Relaxed structures: In0.9375Ga0.0625As/In0.5Al0.5As on InAs(001)

Each layer is strained to the substrate's lattice, and an alloy is one quasirandom cell.

A superlattice of the two layers (Al12As48GaIn35), relaxed in r2SCAN:
96
Lattice="8.6069 0 0 0 8.6069 0 0 0 34.9782" pbc="T T T"
In 4.316 4.322 0.803
In 8.593 4.321 0.754
In 4.316 8.587 0.762
In 8.594 8.589 0.751
As 6.458 0.002 2.289
As 2.139 4.309 2.284
As 6.468 4.301 2.305
As 2.149 8.601 2.27
In 2.148 2.148 3.815
In 6.459 2.147 3.814
In 2.148 6.459 3.8
In 6.46 6.459 3.803
As 4.316 2.151 5.341
As 8.595 2.15 5.348
As 0 6.457 5.315
As 4.304 6.456 5.307
In 4.326 4.323 6.847
In 8.585 4.323 6.85
In 4.326 8.587 6.846
In 8.585 8.588 6.85
As 2.152 0 8.323
As 2.152 4.303 8.328
As 6.455 4.403 8.416
As 6.456 8.508 8.412
In 2.149 2.149 9.832
In 6.458 2.15 9.833
In 2.15 6.458 9.83
Ga 6.457 6.459 9.831
As 4.403 6.466 11.242
As 0 2.149 11.344
As 4.304 2.141 11.332
As 8.508 6.459 11.254
In 4.322 4.326 12.785
In 8.586 4.326 12.819
In 4.324 8.584 12.826
In 8.587 8.585 12.829
As 2.168 4.316 14.299
As 6.436 4.304 14.333
As 2.153 8.596 14.335
As 6.455 8.606 14.372
In 2.174 2.168 15.848
In 2.173 6.44 15.846
In 6.435 2.168 15.863
In 6.433 6.439 15.861
As 0.003 6.36 17.335
As 4.311 2.148 17.435
As 8.602 2.245 17.356
As 4.298 6.458 17.416
Al 4.314 4.316 18.704
Al 8.592 4.316 18.706
Al 4.315 8.593 18.725
In 8.588 8.594 18.754
As 2.153 4.301 19.962
As 6.449 4.392 20.032
As 2.269 0.004 20.093
As 6.33 8.518 20.163
In 2.196 2.195 21.549
In 6.415 2.191 21.54
In 2.193 6.415 21.539
Al 6.418 6.417 21.498
As 8.489 6.452 22.86
As -0.001 2.149 22.994
As 4.429 6.337 22.985
As 4.308 2.257 23.121
In 8.563 4.341 24.444
In 8.563 8.563 24.446
Al 4.34 4.337 24.451
In 4.344 8.563 24.455
As 2.258 4.421 25.796
As 6.341 4.306 25.92
As 2.148 8.498 25.915
As 6.455 0 26.039
Al 2.187 6.421 27.244
In 2.192 2.192 27.256
Al 6.422 2.188 27.27
Al 6.423 6.422 27.259
As 0.001 6.333 28.484
As 8.5 2.268 28.604
As 4.305 6.452 28.61
As 4.42 2.154 28.729
In 8.568 8.567 29.927
Al 4.337 4.339 29.971
Al 8.572 4.341 29.954
Al 4.339 8.57 29.972
As 2.149 4.308 31.191
As 2.244 0 31.271
As 6.457 4.426 31.322
As 6.361 8.491 31.403
In 2.17 2.176 32.749
In 6.44 2.175 32.76
In 2.169 6.436 32.757
Al 6.439 6.439 32.796
As 0.005 2.153 34.24
As 4.396 6.434 34.205
As 8.516 6.454 34.166
As 4.301 2.169 34.281
